Relaxed structures: I41md TaP(101) on Pnma CoB(001)

3 cells of TaP(101) on 4 of CoB(001), with [13-1] along [1-20]; the film is strained by +2.9% and +2.6% in the plane and −1.7% along its normal. The learned potential PET-MAD placed the film on the substrate, for up to three pairs of terminations. DFT then relaxed up to 6 Å on each side of the interface, with the rest of the substrate held and the rest of the film rigid, and the same atoms of each slab alone.

The interface (48 B, 48 Co, 24 P and 24 Ta atoms), relaxed in r2SCAN+rVV10:
144
Lattice="6.082 5.1057 0 -6.082 5.1057 0 0 0 38.4" pbc="T T F"
Co -0.763 1.039 7.513
B -2.281 2.393 7.529
B 0.76 2.393 7.529
Co -3.804 6.145 7.513
Co -0.763 6.145 7.513
Co 2.278 6.145 7.513
B -2.281 7.498 7.529
B 0.76 7.498 7.529
Co -3.801 3.434 8.278
Co -0.76 3.434 8.278
Co 2.281 3.434 8.278
B -5.322 4.901 8.292
B -2.281 4.901 8.292
B 0.76 4.901 8.292
B 3.801 4.901 8.292
Co -0.76 8.54 8.278
B -3.802 5.237 9.287
B -0.761 5.237 9.287
B 2.28 5.237 9.287
B 5.321 5.237 9.287
Co 0.759 1.615 9.372
Co -2.282 6.721 9.372
Co 0.759 6.721 9.372
Co 3.8 6.721 9.372
B -0.761 2.729 10.28
B 2.28 2.729 10.28
Co -2.281 4.193 10.281
Co 0.76 4.193 10.281
Co 3.801 4.193 10.281
B -0.761 7.835 10.28
B 2.28 7.835 10.28
Co 0.76 9.299 10.281
B -2.28 2.384 11.248
B 0.761 2.384 11.248
B -2.28 7.49 11.248
B 0.761 7.49 11.248
Co -0.761 0.907 11.252
Co -3.802 6.013 11.252
Co -0.761 6.013 11.252
Co 2.28 6.013 11.252
Co -3.801 3.457 12.198
Co -0.76 3.457 12.198
Co 2.281 3.457 12.198
B -5.322 4.94 12.205
B -2.281 4.94 12.205
B 0.76 4.94 12.205
B 3.801 4.94 12.205
Co -0.76 8.563 12.198
Co 0.76 1.649 13.187
B -3.801 5.272 13.179
B -0.76 5.272 13.179
B 2.281 5.272 13.179
B 5.322 5.272 13.179
Co -2.281 6.754 13.187
Co 0.76 6.754 13.187
Co 3.801 6.754 13.187
B 2.275 2.717 14.149
Co -2.265 4.22 14.148
Co 3.8 4.176 14.127
B -0.751 7.787 14.125
B 2.284 7.836 14.118
Co 0.761 9.312 14.106
B -0.762 2.743 14.153
Co 0.749 4.204 14.164
Co -0.768 0.942 15.095
B -2.294 2.402 15.119
Co -3.795 6.027 15.132
Co 2.289 6.012 15.098
B -2.27 7.468 15.127
B 0.786 7.458 15.099
B 0.747 2.387 15.152
Co -0.748 5.988 15.21
Co -3.851 3.46 16.001
B 3.831 4.923 15.986
B -5.365 5.025 16.036
Co -0.678 8.542 15.987
Co 2.275 3.394 16.09
Co -0.801 3.457 16.141
B -2.303 4.941 16.13
B 0.77 4.896 16.158
B 2.345 5.2 16.975
B -3.92 5.296 16.979
B 5.323 5.372 17.026
Co 0.961 6.693 17.138
Co 3.787 6.686 17.081
B -0.753 5.202 17.172
Co -2.264 6.699 17.237
Co 0.691 1.714 17.254
Co 3.984 4.135 17.805
B -0.608 7.74 17.787
Co -2.682 4.196 18.034
Co 0.621 9.425 18.001
B 2.334 2.685 18.055
B -0.824 2.831 18.095
Co 0.848 4.168 18.127
P 2.63 7.431 18.783
B 0.651 7.62 18.962
P -3.02 5.939 19.344
P 2.783 4.297 19.495
Ta 4.894 6.02 19.509
Ta -1.093 4.304 19.894
Ta -1.388 7.699 19.89
Ta 1.48 2.504 20.509
Ta -4.583 4.298 20.459
Ta 1.413 6.007 20.513
P -0.865 2.498 21.513
P -0.825 9.481 21.534
P -0.832 6.002 21.661
P 1.969 7.705 22.319
P 1.932 4.252 22.367
P -4.107 5.958 22.37
Ta -2.241 4.263 22.84
Ta 3.795 5.972 22.845
Ta -2.269 7.699 22.863
Ta 0.547 2.55 23.653
Ta 0.575 5.989 23.674
Ta 0.561 9.388 23.657
P -1.781 2.574 24.688
P 4.301 4.276 24.688
P -1.781 5.977 24.688
P 1.018 0.872 25.5
P 1.018 4.276 25.5
P 1.018 7.68 25.5
Ta 2.872 2.576 25.954
Ta -3.21 4.278 25.954
Ta 2.872 5.98 25.954
Ta -0.372 2.574 26.797
Ta -0.372 5.978 26.797
Ta -0.372 9.381 26.797
P -2.756 2.576 27.738
P 3.326 4.278 27.738
P -2.756 5.98 27.738
P 0.079 0.872 28.719
P 0.079 4.276 28.719
P 0.079 7.68 28.719
Ta 2.006 2.576 29.143
Ta -4.076 4.278 29.143
Ta 2.006 5.98 29.143
Ta -1.477 2.573 29.742
Ta 4.605 4.275 29.742
Ta -1.477 5.977 29.742
P 2.551 4.28 30.95
P -3.531 5.982 30.95
P 2.551 7.684 30.95

The strained slab of I41md TaP(101) alone (24 P and 24 Ta atoms), relaxed in r2SCAN+rVV10:
48
Lattice="6.082 5.1057 0 -6.082 5.1057 0 0 0 25.6" pbc="T T F"
P 2.895 4.212 6.94
P -3.187 5.914 6.94
P 2.895 7.616 6.94
Ta -1.496 4.212 7.591
Ta 4.586 5.914 7.591
Ta -1.496 7.616 7.591
Ta 1.565 2.51 8.26
Ta -4.517 4.212 8.26
Ta 1.565 5.914 8.26
P -0.779 2.51 9.246
P -0.779 5.914 9.246
P -0.779 9.318 9.246
P 1.996 4.212 10.08
P -4.086 5.914 10.08
P 1.996 7.616 10.08
Ta -2.212 4.212 10.534
Ta 3.87 5.913 10.534
Ta -2.212 7.615 10.534
Ta 0.573 2.51 11.357
Ta 0.573 5.914 11.357
Ta 0.573 9.317 11.357
P -1.758 2.509 12.387
P 4.324 4.211 12.387
P -1.758 5.913 12.387
P 1.04 4.211 13.2
P -5.042 5.913 13.2
P 1.04 7.615 13.2
Ta 2.895 2.512 13.653
Ta -3.187 4.213 13.653
Ta 2.895 5.915 13.653
Ta -0.35 2.509 14.497
Ta -0.35 5.913 14.497
Ta -0.35 9.317 14.497
P -2.734 2.512 15.437
P 3.348 4.214 15.437
P -2.734 5.916 15.437
P 0.102 0.808 16.419
P 0.102 4.212 16.419
P 0.102 7.615 16.419
Ta 2.028 2.512 16.843
Ta -4.054 4.214 16.843
Ta 2.028 5.916 16.843
Ta -1.454 2.509 17.442
Ta 4.628 4.211 17.442
Ta -1.454 5.913 17.442
P 2.574 4.216 18.65
P -3.508 5.918 18.65
P 2.574 7.62 18.65

The interface (48 B, 48 Co, 24 P and 24 Ta atoms), relaxed in r2SCAN+rVV10:
144
Lattice="6.082 5.1057 0 -6.082 5.1057 0 0 0 38.4" pbc="T T F"
Co -3.802 3.602 7.482
Co -0.761 3.602 7.482
Co 2.28 3.602 7.482
B -5.322 4.874 7.473
B -2.281 4.874 7.473
B 0.76 4.874 7.473
B 3.801 4.874 7.473
Co -0.761 8.708 7.482
B -3.803 5.453 8.083
B -0.762 5.453 8.083
B 2.279 5.453 8.083
B 5.32 5.453 8.083
Co 0.758 1.629 8.345
Co -2.283 6.735 8.345
Co 0.758 6.735 8.345
Co 3.799 6.735 8.345
B -0.761 2.75 9.3
B 2.28 2.75 9.3
B -0.761 7.856 9.3
B 2.28 7.856 9.3
Co -2.281 4.141 9.353
Co 0.76 4.141 9.353
Co 3.801 4.141 9.353
Co 0.76 9.247 9.353
Co -0.762 0.927 10.268
B -2.281 2.349 10.269
B 0.76 2.349 10.269
Co -3.803 6.033 10.268
Co -0.762 6.033 10.268
Co 2.279 6.033 10.268
B -2.281 7.454 10.269
B 0.76 7.454 10.269
Co -3.801 3.474 11.249
Co -0.76 3.474 11.249
Co 2.281 3.474 11.249
B -5.322 4.94 11.229
B -2.281 4.94 11.229
B 0.76 4.94 11.229
B 3.801 4.94 11.229
Co -0.76 8.58 11.249
Co 0.76 1.649 12.201
B -3.801 5.272 12.194
B -0.76 5.272 12.194
B 2.281 5.272 12.194
B 5.322 5.272 12.194
Co -2.281 6.754 12.201
Co 0.76 6.754 12.201
Co 3.801 6.754 12.201
B -0.76 2.719 13.16
B 2.281 2.719 13.16
Co -2.281 4.201 13.153
Co 0.76 4.201 13.153
Co 3.801 4.201 13.153
B -0.76 7.824 13.16
B 2.281 7.824 13.16
Co 0.76 9.307 13.153
Co -0.776 0.917 14.135
B -2.288 2.391 14.132
B 0.763 2.386 14.13
Co -3.811 6.003 14.131
Co -0.746 6.017 14.131
Co 2.285 6.005 14.136
B -2.285 7.487 14.121
B 0.765 7.493 14.133
Co -3.81 3.47 15.104
Co -0.745 3.453 15.11
Co 2.3 3.459 15.106
B -5.341 4.931 15.076
B -2.284 4.912 15.096
B 0.804 4.926 15.119
B 3.78 4.912 15.129
Co -0.781 8.565 15.094
B -0.72 5.248 16.006
B 5.278 5.296 16.043
Co -2.299 6.705 16.014
Co 3.74 6.738 16.04
Co 0.758 1.63 16.055
B -3.824 5.25 16.071
B 2.288 5.298 16.131
Co 0.81 6.764 16.059
B 2.284 2.693 17.047
B -0.742 7.85 17.021
Co 0.662 9.351 17.046
B -0.682 2.887 17.108
Co -2.254 4.212 17.097
Co 0.888 4.177 17.102
B 2.221 7.982 17.096
Co 3.804 4.137 17.163
Co -0.681 6.047 17.818
Co -0.751 1.064 17.859
B -2.292 2.41 17.85
B -2.288 7.293 17.938
Co -3.883 6.006 17.972
B 0.85 2.352 18.074
Co 2.161 6.264 18.14
B 0.72 7.695 18.152
P -2.272 5.109 19.225
P 3.916 3.381 19.446
P 3.933 6.48 19.525
Ta -0.529 3.333 19.601
Ta -0.103 9.86 19.696
Ta -0.33 6.695 20.017
Ta -3.709 3.175 20.488
Ta 2.381 4.934 20.628
Ta -3.641 6.707 20.564
P 0.094 1.548 21.49
P 0.063 4.865 21.601
P 0.12 8.393 21.705
P -3.19 4.943 22.349
P 2.897 3.25 22.442
P 2.868 6.644 22.399
Ta -1.346 3.222 22.877
Ta 4.755 4.977 22.891
Ta -1.336 6.643 22.91
Ta 1.475 1.536 23.687
Ta 1.472 4.933 23.709
Ta 1.507 8.364 23.72
P -0.855 1.541 24.73
P -0.855 4.945 24.73
P -0.855 8.349 24.73
P 1.943 3.244 25.543
P -4.139 4.945 25.543
P 1.943 6.647 25.543
Ta -2.284 3.246 25.996
Ta 3.798 4.947 25.996
Ta -2.284 6.649 25.996
Ta 0.553 1.541 26.84
Ta 0.553 4.945 26.84
Ta 0.553 8.349 26.84
P -1.83 1.544 27.78
P -1.831 4.948 27.78
P -1.831 8.352 27.78
P 1.005 3.244 28.762
P -5.077 4.946 28.762
P 1.005 6.648 28.762
Ta -3.151 3.246 29.186
Ta 2.931 4.948 29.186
Ta -3.151 6.65 29.186
Ta -0.551 1.541 29.785
Ta -0.551 4.945 29.785
Ta -0.551 8.349 29.785
P 3.477 3.248 30.993
P -2.605 4.95 30.993
P 3.477 6.652 30.993

The interface (48 B, 48 Co, 24 P and 24 Ta atoms), relaxed in r2SCAN+rVV10:
144
Lattice="6.082 5.1057 0 -6.082 5.1057 0 0 0 36" pbc="T T F"
Co -3.802 3.602 6.542
Co -0.761 3.602 6.542
Co 2.28 3.602 6.542
B -5.322 4.874 6.533
B -2.281 4.874 6.533
B 0.76 4.874 6.533
B 3.801 4.874 6.533
Co -0.761 8.708 6.542
B -3.803 5.453 7.143
B -0.762 5.453 7.143
B 2.279 5.453 7.143
B 5.32 5.453 7.143
Co 0.758 1.629 7.405
Co -2.283 6.735 7.405
Co 0.758 6.735 7.405
Co 3.799 6.735 7.405
B -0.761 2.75 8.36
B 2.28 2.75 8.36
Co -2.281 4.141 8.413
Co 0.76 4.141 8.413
Co 3.801 4.141 8.413
B -0.761 7.856 8.36
B 2.28 7.856 8.36
Co 0.76 9.247 8.413
Co -0.762 0.927 9.328
B -2.281 2.349 9.329
B 0.76 2.349 9.329
Co -3.803 6.033 9.328
Co -0.762 6.033 9.328
Co 2.279 6.033 9.328
B -2.281 7.454 9.329
B 0.76 7.454 9.329
Co -3.801 3.474 10.309
Co -0.76 3.474 10.309
Co 2.281 3.474 10.309
B -5.322 4.94 10.289
B -2.281 4.94 10.289
B 0.76 4.94 10.289
B 3.801 4.94 10.289
Co -0.76 8.58 10.309
Co 0.76 1.649 11.261
B -3.801 5.272 11.254
B -0.76 5.272 11.254
B 2.281 5.272 11.254
B 5.322 5.272 11.254
Co -2.281 6.754 11.261
Co 0.76 6.754 11.261
Co 3.801 6.754 11.261
B -0.76 2.719 12.22
B 2.281 2.719 12.22
Co -2.281 4.201 12.213
Co 0.76 4.201 12.213
Co 3.801 4.201 12.213
B -0.76 7.824 12.22
B 2.281 7.824 12.22
Co 0.76 9.307 12.213
Co -0.761 0.906 13.201
B -2.283 2.39 13.19
B 0.763 2.386 13.193
Co -3.801 6.015 13.203
Co -0.754 6.008 13.192
Co 2.279 6.012 13.197
B -2.277 7.493 13.187
B 0.758 7.496 13.181
B 3.788 4.943 14.148
Co -0.751 3.446 14.157
Co -3.82 3.484 14.168
Co 2.285 3.46 14.172
B -2.268 4.9 14.154
B 0.762 4.887 14.17
B -5.321 4.965 14.152
Co -0.757 8.597 14.166
B -3.772 5.295 15.142
B -0.736 5.282 15.134
B 5.299 5.307 15.129
Co -2.26 6.707 15.085
Co 0.771 6.705 15.062
Co 3.778 6.747 15.122
Co 0.763 1.641 15.151
B 2.259 5.286 15.154
B -0.777 2.729 16.104
B 2.278 2.792 16.12
Co -2.216 4.236 16.125
Co 3.765 4.284 16.129
B 2.298 7.941 16.09
B -0.795 7.968 16.067
Co 0.729 4.133 16.169
Co 0.758 9.417 16.155
B 0.758 7.578 16.825
Co -3.697 6.143 17.035
Co -0.787 6.189 16.99
B -2.282 7.574 16.967
Co -0.933 0.984 17.09
B 0.685 2.243 17.139
B -2.292 2.507 17.124
Co 2.349 6.179 17.096
P -5.27 5.21 18.183
P 0.905 3.737 18.367
P 0.758 6.762 18.512
P 3.679 5.286 18.8
P -2.402 3.506 18.873
P -2.47 6.913 18.902
Ta -0.618 8.633 19.49
Ta -0.536 1.865 19.552
Ta -0.679 5.181 19.633
Ta -3.823 5.229 20.213
Ta 2.326 3.546 20.339
Ta 2.38 6.912 20.299
P -0.048 0.102 21.314
P -0.03 6.958 21.35
P -0.024 3.525 21.382
P -3.306 3.542 22.111
P 2.789 5.234 22.141
P -3.311 6.916 22.111
Ta -1.442 1.822 22.616
Ta -1.45 5.234 22.623
Ta -1.45 8.63 22.611
Ta 1.375 3.532 23.435
Ta -4.707 5.234 23.435
Ta 1.375 6.936 23.435
P -0.977 3.52 24.458
P 5.105 5.222 24.458
P -0.977 6.924 24.458
P 1.768 1.825 25.277
P 1.768 5.229 25.277
P 1.768 8.632 25.277
Ta 3.64 3.526 25.684
Ta -2.442 5.228 25.684
Ta 3.64 6.93 25.684
Ta 0.41 3.525 26.611
Ta -5.672 5.227 26.611
Ta 0.41 6.929 26.611
P -1.992 3.527 27.437
P 4.09 5.229 27.437
P -1.992 6.931 27.437
P 0.864 1.824 28.612
P 0.864 5.227 28.612
P 0.864 8.631 28.612
Ta 2.878 3.527 28.81
Ta -3.204 5.229 28.81
Ta 2.878 6.931 28.81
Ta -0.876 3.526 29.489
Ta 5.206 5.228 29.489
Ta -0.876 6.93 29.489

The strained slab of I41md TaP(101) alone (24 P and 24 Ta atoms), relaxed in r2SCAN+rVV10:
48
Lattice="6.082 5.1057 0 -6.082 5.1057 0 0 0 25.6" pbc="T T F"
P 0.965 3.572 7.19
P -5.117 5.274 7.19
P 0.965 6.976 7.19
P -2.298 3.572 7.912
P 3.784 5.274 7.912
P -2.298 6.976 7.912
Ta -0.468 1.87 8.413
Ta -0.468 5.274 8.413
Ta -0.468 8.678 8.413
Ta 2.384 3.572 9.138
Ta -3.698 5.274 9.138
Ta 2.384 6.976 9.138
P 0.037 0.168 10.25
P 0.037 3.571 10.25
P 0.037 6.975 10.25
P -3.26 3.572 11.055
P 2.822 5.274 11.055
P -3.26 6.976 11.055
Ta -1.383 1.868 11.553
Ta -1.383 5.272 11.553
Ta -1.383 8.676 11.553
Ta 1.432 3.575 12.364
Ta -4.65 5.277 12.364
Ta 1.432 6.979 12.364
P -0.919 3.564 13.387
P 5.163 5.266 13.387
P -0.919 6.967 13.387
P 1.825 1.868 14.207
P 1.825 5.272 14.207
P 1.825 8.676 14.207
Ta 3.697 3.569 14.614
Ta -2.385 5.271 14.614
Ta 3.697 6.973 14.614
Ta 0.468 3.568 15.541
Ta -5.614 5.27 15.541
Ta 0.468 6.972 15.541
P -1.935 3.571 16.367
P 4.147 5.273 16.367
P -1.935 6.974 16.367
P 0.922 1.867 17.542
P 0.922 5.271 17.542
P 0.922 8.674 17.542
Ta 2.935 3.571 17.74
Ta -3.147 5.272 17.74
Ta 2.935 6.974 17.74
Ta -0.819 3.569 18.419
Ta 5.263 5.271 18.419
Ta -0.819 6.973 18.419
